Relaxed crystal structures

Ti2MoN4 (Cmmm), relaxed in r2SCAN:
{"group": "Cmmm", "cell": {"a": 5.953, "b": 8.343, "c": 2.979}, "sites": [["Mo", "2a", 0, 0, 0], ["Ti", "4f", 0.25, 0.25, 0.5], ["N", "4h", 0.2314, 0, 0.5], ["N", "4i", 0, 0.25, 0]]}

Ti3N4 (Cmmm), relaxed in r2SCAN:
{"group": "Cmmm", "cell": {"a": 6.001, "b": 8.165, "c": 2.994}, "sites": [["Ti", "2a", 0, 0, 0], ["Ti", "4f", 0.25, 0.25, 0.5], ["N", "4h", 0.2258, 0, 0.5], ["N", "4i", 0, 0.2481, 0]]}

Ti4Mo2N7 (P-3m1), relaxed in r2SCAN:
{"group": "P-3m1", "cell": {"a": 2.949, "c": 17.657}, "sites": [["N", "1a", 0, 0, 0], ["Ti", "2d", "1/3", "2/3", 0.0711], ["N", "2d", "2/3", "1/3", 0.1403], ["Ti", "2c", 0, 0, 0.2073], ["N", "2d", "1/3", "2/3", 0.2802], ["Mo", "2d", "2/3", "1/3", 0.3594], ["N", "2d", "1/3", "2/3", 0.4208]]}

Ti5Mo2N7 (P-3m1), relaxed in r2SCAN:
{"group": "P-3m1", "cell": {"a": 2.956, "c": 17.806}, "sites": [["N", "1a", 0, 0, 0], ["Ti", "2d", "1/3", "2/3", 0.0708], ["N", "2d", "2/3", "1/3", 0.1387], ["Ti", "2c", 0, 0, 0.2042], ["N", "2d", "1/3", "2/3", 0.2792], ["Mo", "2d", "2/3", "1/3", 0.3536], ["N", "2d", "1/3", "2/3", 0.4286], ["Ti", "1b", 0, 0, 0.5]]}

Ti4MoN6 (C2/m), relaxed in r2SCAN:
{"group": "C2/m", "cell": {"a": 5.143, "b": 8.869, "c": 5.147, "beta": 109.82}, "sites": [["Ti", "4g", 0, 0.1661, 0], ["Mo", "2c", 0, 0, 0.5], ["Ti", "4h", 0, 0.6581, 0.5], ["N", "4i", 0.2503, 0, 0.2434], ["N", "8j", 0.2563, 0.3268, 0.2578]]}

Ti7N8 (Cmmm), relaxed in r2SCAN:
{"group": "Cmmm", "cell": {"a": 11.937, "b": 11.993, "c": 4.164}, "sites": [["Ti", "4g", 0.3656, 0, 0], ["Ti", "8p", 0.1248, 0.2405, 0], ["Ti", "4j", 0, 0.1135, 0.5], ["Ti", "4j", 0, 0.3731, 0.5], ["Ti", "8q", 0.241, 0.1177, 0.5], ["N", "4i", 0, 0.1395, 0], ["N", "4i", 0, 0.3761, 0], ["N", "8p", 0.2551, 0.1296, 0], ["N", "4h", 0.1229, 0, 0.5], ["N", "4h", 0.3739, 0, 0.5], ["N", "8q", 0.1242, 0.2487, 0.5]]}

Ti5N6 (Cmmm), relaxed in r2SCAN:
{"group": "Cmmm", "cell": {"a": 4.167, "b": 12.728, "c": 4.142}, "sites": [["Ti", "2c", 0.5, 0, 0.5], ["Ti", "4j", 0, 0.1535, 0.5], ["Ti", "4i", 0, 0.3442, 0], ["N", "2b", 0.5, 0, 0], ["N", "2d", 0, 0, 0.5], ["N", "4i", 0, 0.1744, 0], ["N", "4j", 0, 0.3366, 0.5]]}

Ti8N9 (I4/mmm), relaxed in r2SCAN:
{"group": "I4/mmm", "cell": {"a": 8.939, "c": 4.175}, "sites": [["Ti", "8i", 0.322, 0, 0], ["Ti", "8h", 0.343, 0.343, 0], ["N", "2b", 0, 0, 0.5], ["N", "8h", 0.1724, 0.1724, 0], ["N", "8j", 0.1668, 0.5, 0]]}

Ti6Mo2N9 (Immm), relaxed in r2SCAN:
{"group": "Immm", "cell": {"a": 8.996, "b": 8.982, "c": 4.193}, "sites": [["Mo", "4e", 0.3125, 0, 0], ["Ti", "4g", 0, 0.3207, 0], ["Ti", "8n", 0.3424, 0.3453, 0], ["N", "2c", 0.5, 0.5, 0], ["N", "8n", 0.1673, 0.1763, 0], ["N", "4f", 0.1642, 0.5, 0], ["N", "4h", 0, 0.3329, 0.5]]}

Ti6Mo2N9 (Imm2), relaxed in r2SCAN:
{"group": "Imm2", "cell": {"a": 4.203, "b": 8.931, "c": 9.026}, "sites": [["Ti", "2a", 0, 0, 0.322], ["Ti", "2a", 0, 0, 0.683], ["Ti", "4d", 0, 0.3181, -0.002], ["Ti", "4d", 0, 0.3403, 0.6591], ["Mo", "4d", 0, 0.351, 0.3408], ["N", "2b", 0, 0.5, 0.5103], ["N", "4d", 0, 0.1727, 0.1748], ["N", "4d", 0, 0.1736, 0.8284], ["N", "2b", 0, 0.5, 0.8328], ["N", "2b", 0, 0.5, 0.156], ["N", "4d", 0, 0.1659, 0.5024]]}

Ti5N6 (Cmme), relaxed in r2SCAN:
{"group": "Cmme", "cell": {"a": 12.482, "b": 4.182, "c": 8.525}, "sites": [["Ti", "8n", 0.3498, 0.25, 0.1135], ["Ti", "8n", 0.1637, 0.25, 0.3549], ["Ti", "4g", 0, 0.25, 0.6328], ["N", "4g", 0, 0.25, 0.858], ["N", "8n", 0.1702, 0.25, 0.1238], ["N", "4g", 0, 0.25, 0.3861], ["N", "8n", 0.3329, 0.25, 0.3701]]}

Ti5N6 (Cmme), relaxed in PBEsol:
{"group": "Cmme", "cell": {"a": 12.43, "b": 4.156, "c": 8.436}, "sites": [["Ti", "8n", 0.3485, 0.25, 0.1151], ["Ti", "8n", 0.1636, 0.25, 0.3584], ["Ti", "4g", 0, 0.25, 0.6334], ["N", "4g", 0, 0.25, 0.8601], ["N", "8n", 0.1698, 0.25, 0.1241], ["N", "4g", 0, 0.25, 0.3843], ["N", "8n", 0.3331, 0.25, 0.3716]]}

Ti11N13 (Fmmm), relaxed in r2SCAN:
{"group": "Fmmm", "cell": {"a": 55.001, "b": 12.55, "c": 4.18}, "sites": [["Ti", "4b", 0, 0, 0.5], ["Ti", "8h", 0, 0.1547, 0], ["Ti", "8g", 0.426, 0, 0], ["Ti", "8g", 0.116, 0, 0], ["Ti", "8g", 0.2705, 0, 0], ["Ti", "16o", 0.4628, 0.1564, 0], ["Ti", "16o", 0.0743, 0.1631, 0], ["Ti", "16o", 0.3826, 0.1624, 0], ["Ti", "16o", 0.155, 0.1504, 0], ["Ti", "16o", 0.3098, 0.1499, 0], ["Ti", "16o", 0.2276, 0.1637, 0], ["N", "4a", 0, 0, 0], ["N", "8h", 0, 0.3341, 0], ["N", "8g", 0.4619, 0, 0], ["N", "8g", 0.0775, 0, 0], ["N", "8g", 0.3873, 0, 0], ["N", "8g", 0.1507, 0, 0], ["N", "8g", 0.3054, 0, 0], ["N", "8g", 0.2324, 0, 0], ["N", "16o", 0.0382, 0.1725, 0], ["N", "16o", 0.4239, 0.1669, 0], ["N", "16o", 0.1154, 0.1665, 0], ["N", "16o", 0.3465, 0.1706, 0], ["N", "16o", 0.1918, 0.1704, 0], ["N", "16o", 0.2701, 0.1669, 0]]}

Ti28N33 (Fmmm), relaxed in r2SCAN:
{"group": "Fmmm", "cell": {"a": 46.712, "b": 12.529, "c": 4.178}, "sites": [["Ti", "8h", 0, 0.3437, 0], ["Ti", "8g", 0.4571, 0, 0], ["Ti", "8g", 0.0923, 0, 0], ["Ti", "8g", 0.2742, 0, 0], ["Ti", "16o", 0.043, 0.1632, 0], ["Ti", "16o", 0.4063, 0.1621, 0], ["Ti", "16o", 0.1383, 0.1507, 0], ["Ti", "16o", 0.3203, 0.1499, 0], ["Ti", "16o", 0.2237, 0.1636, 0], ["N", "4b", 0, 0, 0.5], ["N", "8h", 0, 0.1712, 0], ["N", "8g", 0.0467, 0, 0], ["N", "8g", 0.4115, 0, 0], ["N", "8g", 0.133, 0, 0], ["N", "8g", 0.3153, 0, 0], ["N", "8g", 0.2292, 0, 0], ["N", "16o", 0.4545, 0.1673, 0], ["N", "16o", 0.0915, 0.1663, 0], ["N", "16o", 0.3637, 0.1708, 0], ["N", "16o", 0.1814, 0.1702, 0], ["N", "16o", 0.2736, 0.1669, 0]]}
